Relaxed structures: SnAt2

In a sheet of SnAt2, one Sn atom in 12 was replaced by Al, Ag or In. All runs used one cell of 36 atoms, in which the atoms and the in-plane lattice relaxed.

A sheet of SnAt2, relaxed in r2SCAN (our DFT code):
36
Lattice="13.7927 7.9632 0 -13.7927 7.9632 0 0 0 16.9694" pbc="T T F"
At -4.598 2.654 6.556
At 0 2.654 6.556
At 4.598 2.654 6.556
At -11.494 6.636 6.556
At -6.896 6.636 6.556
At -2.299 6.636 6.556
At 2.299 6.636 6.556
At 6.896 6.636 6.556
At 11.494 6.636 6.556
At -4.598 10.618 6.556
At 0 10.618 6.556
At 4.598 10.618 6.556
Sn -2.299 1.327 8.485
Sn 2.299 1.327 8.485
Sn -9.195 5.309 8.485
Sn -4.598 5.309 8.485
Sn 0 5.309 8.485
Sn 4.598 5.309 8.485
Sn 9.195 5.309 8.485
Sn -6.896 9.29 8.485
Sn -2.299 9.29 8.485
Sn 2.299 9.29 8.485
Sn 6.896 9.29 8.485
Sn 0 13.272 8.485
At 0 0 10.414
At -6.896 3.982 10.414
At -2.299 3.982 10.414
At 2.299 3.982 10.414
At 6.896 3.982 10.414
At -9.195 7.963 10.414
At -4.598 7.963 10.414
At 0 7.963 10.414
At 4.598 7.963 10.414
At 9.195 7.963 10.414
At -2.299 11.945 10.414
At 2.299 11.945 10.414

A sheet of SnAt2, relaxed in PBEsol (our DFT code):
36
Lattice="13.5229 7.8075 0 -13.5229 7.8075 0 0 0 16.9694" pbc="T T F"
At -4.508 2.602 6.558
At 0 2.602 6.558
At 4.508 2.602 6.558
At -11.269 6.506 6.558
At -6.761 6.506 6.558
At -2.254 6.506 6.558
At 2.254 6.506 6.558
At 6.761 6.506 6.558
At 11.269 6.506 6.558
At -4.508 10.41 6.558
At 0 10.41 6.558
At 4.508 10.41 6.558
Sn -2.254 1.301 8.485
Sn 2.254 1.301 8.485
Sn -9.015 5.205 8.485
Sn -4.508 5.205 8.485
Sn 0 5.205 8.485
Sn 4.508 5.205 8.485
Sn 9.015 5.205 8.485
Sn -6.761 9.109 8.485
Sn -2.254 9.109 8.485
Sn 2.254 9.109 8.485
Sn 6.761 9.109 8.485
Sn 0 13.012 8.485
At 0 0 10.411
At -6.761 3.904 10.411
At -2.254 3.904 10.411
At 2.254 3.904 10.411
At 6.761 3.904 10.411
At -9.015 7.807 10.411
At -4.508 7.807 10.411
At 0 7.807 10.411
At 4.508 7.807 10.411
At 9.015 7.807 10.411
At -2.254 11.711 10.411
At 2.254 11.711 10.411

A sheet of SnAt2, relaxed in HISS (our DFT code):
36
Lattice="13.7854 7.959 0 -13.7854 7.959 0 0 0 16.9694" pbc="T T F"
At -4.595 2.653 6.58
At 0 2.653 6.58
At 4.595 2.653 6.58
At -11.488 6.633 6.58
At -6.893 6.633 6.58
At -2.298 6.633 6.58
At 2.298 6.633 6.58
At 6.893 6.633 6.58
At 11.488 6.633 6.58
At -4.595 10.612 6.58
At 0 10.612 6.58
At 4.595 10.612 6.58
Sn -2.298 1.327 8.485
Sn 2.298 1.327 8.485
Sn -9.19 5.306 8.485
Sn -4.595 5.306 8.485
Sn 0 5.306 8.485
Sn 4.595 5.306 8.485
Sn 9.19 5.306 8.485
Sn -6.893 9.286 8.485
Sn -2.298 9.286 8.485
Sn 2.298 9.286 8.485
Sn 6.893 9.286 8.485
Sn 0 13.265 8.485
At 0 0 10.389
At -6.893 3.98 10.389
At -2.298 3.98 10.389
At 2.298 3.98 10.389
At 6.893 3.98 10.389
At -9.19 7.959 10.389
At -4.595 7.959 10.389
At 0 7.959 10.389
At 4.595 7.959 10.389
At 9.19 7.959 10.389
At -2.298 11.939 10.389
At 2.298 11.939 10.389

A sheet of SnAt2, relaxed in HSE06 (VASP):
36
Lattice="13.8235 7.981 0 -13.8235 7.981 0 0 0 16.9694" pbc="T T F"
At -4.608 2.66 6.578
At 0 2.66 6.578
At 4.608 2.66 6.578
At -11.52 6.651 6.578
At -6.912 6.651 6.578
At -2.304 6.651 6.578
At 2.304 6.651 6.578
At 6.912 6.651 6.578
At 11.52 6.651 6.578
At -4.608 10.641 6.578
At 0 10.641 6.578
At 4.608 10.641 6.578
Sn -2.304 1.33 8.485
Sn 2.304 1.33 8.485
Sn -9.216 5.321 8.485
Sn -4.608 5.321 8.485
Sn 0 5.321 8.485
Sn 4.608 5.321 8.485
Sn 9.216 5.321 8.485
Sn -6.912 9.311 8.485
Sn -2.304 9.311 8.485
Sn 2.304 9.311 8.485
Sn 6.912 9.311 8.485
Sn 0 13.302 8.485
At 0 0 10.392
At -6.912 3.991 10.392
At -2.304 3.991 10.392
At 2.304 3.991 10.392
At 6.912 3.991 10.392
At -9.216 7.981 10.392
At -4.608 7.981 10.392
At 0 7.981 10.392
At 4.608 7.981 10.392
At 9.216 7.981 10.392
At -2.304 11.972 10.392
At 2.304 11.972 10.392

Al substituting for Sn in a sheet of SnAt2, 1 in 12, spin-polarized, relaxed in r2SCAN (our DFT code):
36
Lattice="13.7285 7.9262 0 -13.7285 7.9262 0 0 0 16.9694" pbc="T T F"
At -4.565 2.641 6.548
At -6.866 6.606 6.543
At -2.282 6.596 6.548
At 2.288 6.603 6.543
At 6.858 6.596 6.548
At 11.443 6.606 6.543
At -4.587 10.567 6.548
At 0.005 10.578 6.548
At 4.571 10.578 6.548
At 0.141 2.561 6.645
At 4.435 2.561 6.645
At -11.44 6.768 6.645
Sn -2.265 1.321 8.485
Al 2.288 1.321 8.485
Sn -9.164 5.304 8.485
Sn -4.576 5.284 8.485
Sn 0.012 5.264 8.485
Sn 4.565 5.264 8.485
Sn 9.152 5.284 8.485
Sn -6.887 9.247 8.485
Sn -2.288 9.247 8.485
Sn 2.288 9.247 8.485
Sn 6.864 9.247 8.485
Sn 0.012 13.23 8.485
At 0.141 0.081 10.324
At 2.288 3.801 10.324
At -9.293 8.007 10.324
At -6.871 3.972 10.422
At -2.286 3.962 10.426
At 6.862 3.962 10.426
At -4.587 7.927 10.422
At 0.005 7.916 10.422
At 4.571 7.916 10.422
At 9.163 7.927 10.422
At -2.282 11.898 10.422
At 2.288 11.892 10.426

Al substituting for Sn in a sheet of SnAt2, 1 in 12, spin-polarized, relaxed in PBEsol (our DFT code):
36
Lattice="13.4594 7.7708 0 -13.4594 7.7708 0 0 0 16.9694" pbc="T T F"
At 0.153 2.502 6.648
At 4.334 2.502 6.648
At -4.47 2.588 6.551
At -6.729 6.475 6.551
At -2.233 6.463 6.551
At 2.243 6.477 6.551
At 6.719 6.463 6.551
At 11.215 6.475 6.551
At -11.216 6.652 6.648
At -4.502 10.358 6.551
At 0.006 10.376 6.551
At 4.481 10.376 6.551
Sn -2.209 1.295 8.485
Al 2.243 1.295 8.485
Sn -8.99 5.21 8.485
Sn -4.486 5.181 8.485
Sn 0.017 5.151 8.485
Sn 4.469 5.151 8.485
Sn 8.973 5.181 8.485
Sn -6.764 9.066 8.485
Sn -2.243 9.066 8.485
Sn 2.243 9.066 8.485
Sn 6.73 9.066 8.485
Sn 0.017 12.981 8.485
At 0.153 0.088 10.322
At 2.243 3.709 10.322
At -9.126 7.859 10.322
At -6.74 3.898 10.418
At -2.244 3.886 10.419
At 6.731 3.886 10.419
At -4.502 7.773 10.418
At 0.006 7.756 10.418
At 4.481 7.756 10.418
At 8.989 7.773 10.418
At -2.233 11.669 10.418
At 2.243 11.655 10.419

Al substituting for Sn in a sheet of SnAt2, 1 in 12, spin-polarized, relaxed in r2SCAN+rVV10 (our DFT code):
36
Lattice="13.5435 7.8194 0 -13.5435 7.8194 0 0 0 16.9694" pbc="T T F"
At -4.503 2.603 6.53
At -6.771 6.516 6.529
At -2.248 6.508 6.53
At 2.257 6.517 6.529
At 6.763 6.508 6.53
At 11.286 6.516 6.529
At -4.526 10.422 6.53
At 0.003 10.437 6.53
At 4.512 10.437 6.53
At 0.137 2.527 6.627
At 4.377 2.527 6.627
At -11.286 6.674 6.627
Sn -2.234 1.303 8.485
Al 2.257 1.303 8.485
Sn -9.041 5.233 8.485
Sn -4.515 5.213 8.485
Sn 0.012 5.193 8.485
Sn 4.503 5.193 8.485
Sn 9.029 5.213 8.485
Sn -6.795 9.123 8.485
Sn -2.257 9.123 8.485
Sn 2.257 9.123 8.485
Sn 6.772 9.123 8.485
Sn 0.012 13.053 8.485
At 0.137 0.079 10.343
At 2.257 3.751 10.343
At -9.166 7.899 10.343
At -6.781 3.918 10.439
At -2.258 3.91 10.441
At 6.772 3.91 10.441
At -4.526 7.823 10.439
At 0.003 7.808 10.439
At 4.512 7.808 10.439
At 9.04 7.823 10.439
At -2.248 11.737 10.439
At 2.257 11.728 10.441

Al substituting for Sn in a sheet of SnAt2, 1 in 12, spin-polarized, relaxed in HISS (our DFT code):
36
Lattice="13.719 7.9207 0 -13.719 7.9207 0 0 0 16.9694" pbc="T T F"
At -4.558 2.638 6.573
At -6.863 6.602 6.565
At -2.277 6.589 6.573
At 2.287 6.597 6.565
At 6.85 6.589 6.573
At 11.436 6.602 6.565
At -4.588 10.559 6.573
At 0.005 10.575 6.573
At 4.568 10.575 6.573
At 0.152 2.553 6.663
At 4.421 2.553 6.663
At -11.433 6.776 6.663
Sn -2.252 1.32 8.485
Al 2.287 1.32 8.485
Sn -9.163 5.31 8.485
Sn -4.573 5.28 8.485
Sn 0.017 5.251 8.485
Sn 4.556 5.251 8.485
Sn 9.146 5.28 8.485
Sn -6.894 9.241 8.485
Sn -2.287 9.241 8.485
Sn 2.287 9.241 8.485
Sn 6.86 9.241 8.485
Sn 0.017 13.231 8.485
At 0.152 0.088 10.306
At 2.287 3.785 10.306
At -9.298 8.008 10.306
At -6.869 3.972 10.397
At -2.283 3.958 10.404
At 6.856 3.958 10.404
At -4.588 7.923 10.397
At 0.005 7.907 10.397
At 4.568 7.907 10.397
At 9.161 7.923 10.397
At -2.277 11.893 10.397
At 2.287 11.885 10.404

Al substituting for Sn in a sheet of SnAt2, 1 in 12, spin-polarized, relaxed in HSE06 (VASP):
36
Lattice="13.7499 7.9385 0 -13.7499 7.9385 0 0 0 16.9694" pbc="T T F"
At -4.569 2.644 6.57
At -6.877 6.617 6.563
At -2.283 6.604 6.57
At 2.292 6.613 6.563
At 6.866 6.604 6.57
At 11.461 6.617 6.563
At -4.597 10.583 6.57
At 0.005 10.598 6.57
At 4.578 10.598 6.57
At 0.153 2.558 6.664
At 4.43 2.558 6.664
At -11.458 6.793 6.664
Sn -2.259 1.323 8.485
Al 2.292 1.323 8.485
Sn -9.183 5.32 8.485
Sn -4.583 5.292 8.485
Sn 0.016 5.264 8.485
Sn 4.567 5.264 8.485
Sn 9.167 5.292 8.485
Sn -6.907 9.262 8.485
Sn -2.292 9.262 8.485
Sn 2.292 9.262 8.485
Sn 6.875 9.262 8.485
Sn 0.016 13.259 8.485
At 0.153 0.089 10.305
At 2.292 3.792 10.305
At -9.32 8.027 10.305
At -6.884 3.98 10.4
At -2.289 3.968 10.406
At 6.872 3.968 10.406
At -4.597 7.941 10.4
At 0.005 7.925 10.4
At 4.578 7.925 10.4
At 9.181 7.941 10.4
At -2.283 11.919 10.4
At 2.292 11.911 10.406

Ag substituting for Sn in a sheet of SnAt2, 1 in 12, relaxed in r2SCAN (our DFT code):
36
Lattice="13.6231 7.8653 0 -13.6231 7.8653 0 0 0 16.9694" pbc="T T F"
At -4.555 2.636 6.529
At 2.271 6.537 6.526
At -6.827 6.563 6.526
At -2.29 6.56 6.529
At 6.831 6.56 6.529
At 11.368 6.563 6.526
At -4.527 10.501 6.529
At 0.005 10.468 6.529
At 4.536 10.468 6.529
At 0.056 2.59 6.62
At 4.485 2.59 6.62
At -11.353 6.619 6.62
Sn -2.206 1.311 8.485
Ag 2.271 1.311 8.485
Sn -4.541 5.244 8.485
Sn 0.032 5.188 8.485
Sn 4.509 5.188 8.485
Sn 9.082 5.244 8.485
Sn -9.114 5.299 8.485
Sn -6.876 9.176 8.485
Sn -2.271 9.176 8.485
Sn 2.271 9.176 8.485
Sn 6.812 9.176 8.485
Sn 0.032 13.165 8.485
At 0.056 0.032 10.349
At 2.271 3.868 10.349
At -9.138 7.898 10.349
At -6.792 3.927 10.44
At -2.255 3.924 10.443
At 6.796 3.924 10.443
At -4.527 7.851 10.44
At 0.005 7.885 10.44
At 4.536 7.885 10.44
At 9.068 7.851 10.44
At -2.29 11.793 10.44
At 2.271 11.815 10.443

Ag substituting for Sn in a sheet of SnAt2, 1 in 12, relaxed in PBEsol (our DFT code):
36
Lattice="13.3516 7.7085 0 -13.3516 7.7085 0 0 0 16.9694" pbc="T T F"
At -4.452 2.58 6.53
At -6.685 6.429 6.53
At -2.235 6.419 6.53
At 2.225 6.413 6.53
At 6.686 6.419 6.53
At 11.136 6.429 6.53
At -4.449 10.289 6.53
At 0.009 10.272 6.53
At 4.442 10.272 6.53
At 0.087 2.519 6.624
At 4.364 2.519 6.624
At -11.126 6.524 6.624
Sn -2.162 1.285 8.485
Ag 2.225 1.285 8.485
Sn -4.451 5.139 8.485
Sn 0.032 5.084 8.485
Sn 4.419 5.084 8.485
Sn 8.901 5.139 8.485
Sn -8.933 5.194 8.485
Sn -6.739 8.993 8.485
Sn -2.225 8.993 8.485
Sn 2.225 8.993 8.485
Sn 6.676 8.993 8.485
Sn 0.032 12.902 8.485
At 0.087 0.05 10.345
At 2.225 3.754 10.345
At -8.988 7.759 10.345
At -2.216 3.849 10.439
At 6.666 3.849 10.439
At -6.666 3.859 10.439
At -4.449 7.698 10.439
At 0.009 7.715 10.439
At 4.442 7.715 10.439
At 8.9 7.698 10.439
At -2.235 11.567 10.439
At 2.225 11.574 10.439

Ag substituting for Sn in a sheet of SnAt2, 1 in 12, relaxed in r2SCAN+rVV10 (our DFT code):
36
Lattice="13.4329 7.7555 0 -13.4329 7.7555 0 0 0 16.9694" pbc="T T F"
At -4.487 2.597 6.514
At 2.239 6.447 6.51
At -6.73 6.471 6.51
At -2.254 6.466 6.514
At 6.731 6.466 6.514
At 11.207 6.471 6.51
At 0.005 10.326 6.514
At 4.473 10.326 6.514
At -4.468 10.352 6.514
At 0.063 2.549 6.599
At 4.415 2.549 6.599
At -11.194 6.536 6.599
Sn -2.173 1.293 8.485
Ag 2.239 1.293 8.485
Sn 0.033 5.113 8.485
Sn 4.444 5.113 8.485
Sn -8.988 5.228 8.485
Sn -4.478 5.17 8.485
Sn 8.955 5.17 8.485
Sn -6.783 9.048 8.485
Sn -2.239 9.048 8.485
Sn 2.239 9.048 8.485
Sn 6.716 9.048 8.485
Sn 0.033 12.983 8.485
At 0.063 0.036 10.37
At 2.239 3.805 10.37
At -9.018 7.792 10.37
At -6.702 3.875 10.456
At -2.225 3.87 10.459
At 6.703 3.87 10.459
At -4.468 7.744 10.456
At 8.945 7.744 10.456
At 0.005 7.77 10.456
At 4.473 7.77 10.456
At -2.254 11.631 10.456
At 2.239 11.649 10.459

In substituting for Sn in a sheet of SnAt2, 1 in 12, spin-polarized, relaxed in r2SCAN (our DFT code):
36
Lattice="13.7767 7.954 0 -13.7767 7.954 0 0 0 16.9694" pbc="T T F"
At -4.59 2.649 6.554
At 0.027 2.636 6.572
At 4.565 2.636 6.572
At -6.887 6.628 6.552
At -2.293 6.627 6.554
At 2.296 6.629 6.552
At 6.885 6.627 6.554
At 11.48 6.628 6.552
At -11.481 6.66 6.572
At -4.595 10.603 6.554
At -0.001 10.609 6.554
At 4.593 10.609 6.554
Sn -2.287 1.326 8.485
In 2.296 1.326 8.485
Sn -9.189 5.311 8.485
Sn -4.592 5.303 8.485
Sn 0.005 5.295 8.485
Sn 4.588 5.295 8.485
Sn 9.184 5.303 8.485
Sn -6.897 9.28 8.485
Sn -2.296 9.28 8.485
Sn 2.296 9.28 8.485
Sn 6.888 9.28 8.485
Sn 0.005 13.265 8.485
At 0.027 0.016 10.397
At 2.296 3.946 10.397
At -6.892 3.978 10.415
At -2.297 3.978 10.418
At 6.889 3.978 10.418
At -9.212 7.97 10.397
At -4.595 7.956 10.415
At -0.001 7.951 10.415
At 4.593 7.951 10.415
At 9.187 7.956 10.415
At -2.293 11.932 10.415
At 2.296 11.93 10.418

In substituting for Sn in a sheet of SnAt2, 1 in 12, spin-polarized, relaxed in PBEsol (our DFT code):
36
Lattice="13.5002 7.7944 0 -13.5002 7.7944 0 0 0 16.9694" pbc="T T F"
At -4.496 2.595 6.557
At 0.023 2.585 6.567
At 4.477 2.585 6.567
At -11.25 6.522 6.567
At -6.748 6.494 6.552
At -2.245 6.494 6.557
At 2.25 6.498 6.552
At 6.746 6.494 6.557
At 11.248 6.494 6.552
At -4.504 10.389 6.557
At -0.001 10.397 6.557
At 4.501 10.397 6.557
Sn -2.24 1.299 8.485
In 2.25 1.299 8.485
Sn -9.005 5.205 8.485
Sn -4.5 5.196 8.485
Sn 0.005 5.187 8.485
Sn 4.495 5.187 8.485
Sn 9 5.196 8.485
Sn -6.76 9.093 8.485
Sn -2.25 9.093 8.485
Sn 2.25 9.093 8.485
Sn 6.75 9.093 8.485
Sn 0.005 12.999 8.485
At 0.023 0.013 10.403
At -6.755 3.899 10.412
At -2.252 3.898 10.418
At 2.25 3.871 10.403
At 6.752 3.898 10.418
At -9.023 7.808 10.403
At -4.504 7.797 10.412
At -0.001 7.79 10.412
At 4.501 7.79 10.412
At 9.004 7.797 10.412
At -2.245 11.693 10.412
At 2.25 11.689 10.418

In substituting for Sn in a sheet of SnAt2, 1 in 12, spin-polarized, relaxed in HISS (our DFT code):
36
Lattice="13.7697 7.9499 0 -13.7697 7.9499 0 0 0 16.9694" pbc="T T F"
At 0.037 2.629 6.597
At 4.553 2.629 6.597
At -4.585 2.651 6.578
At -6.886 6.626 6.575
At -2.293 6.62 6.578
At 2.295 6.624 6.575
At 6.883 6.62 6.578
At 11.476 6.626 6.575
At -11.475 6.668 6.597
At -4.595 10.6 6.578
At 0.003 10.604 6.578
At 4.587 10.604 6.578
Sn -2.286 1.325 8.485
In 2.295 1.325 8.485
Sn -9.184 5.308 8.485
Sn -4.59 5.3 8.485
Sn 0.004 5.292 8.485
Sn 4.585 5.292 8.485
Sn 9.18 5.3 8.485
Sn -6.894 9.275 8.485
Sn -2.295 9.275 8.485
Sn 2.295 9.275 8.485
Sn 6.885 9.275 8.485
Sn 0.004 13.258 8.485
At 0.037 0.021 10.373
At 2.295 3.932 10.373
At -6.887 3.98 10.392
At -2.294 3.974 10.395
At 6.884 3.974 10.395
At -4.595 7.949 10.392
At 0.003 7.946 10.392
At 4.587 7.946 10.392
At 9.185 7.949 10.392
At -9.217 7.971 10.373
At -2.293 11.93 10.392
At 2.295 11.926 10.395

In substituting for Sn in a sheet of SnAt2, 1 in 12, spin-polarized, relaxed in HSE06 (VASP):
36
Lattice="13.8197 7.9788 0 -13.8197 7.9788 0 0 0 16.9694" pbc="T T F"
At 0.029 2.643 6.604
At 4.577 2.643 6.604
At -6.906 6.647 6.577
At 11.513 6.647 6.577
At -11.516 6.683 6.604
At -2.3 6.652 6.583
At 2.303 6.653 6.577
At 6.907 6.652 6.583
At -4.605 10.634 6.583
At -0.004 10.64 6.583
At 4.611 10.64 6.583
At 9.212 10.634 6.583
Sn -2.292 1.33 8.485
In 2.303 1.33 8.485
Sn -9.219 5.329 8.485
Sn -4.607 5.319 8.485
Sn 0.006 5.309 8.485
Sn 4.601 5.309 8.485
Sn 9.213 5.319 8.485
Sn -6.921 9.309 8.485
Sn -2.303 9.309 8.485
Sn 2.303 9.309 8.485
Sn 6.91 9.309 8.485
Sn 0.006 13.308 8.485
At 0.029 0.017 10.365
At -2.307 3.991 10.393
At 2.303 3.956 10.365
At 6.913 3.991 10.393
At -9.242 7.996 10.365
At -4.605 7.983 10.387
At -0.004 7.978 10.387
At 4.611 7.978 10.387
At 9.212 7.983 10.387
At -2.3 11.965 10.387
At 2.303 11.964 10.393
At 6.907 11.965 10.387
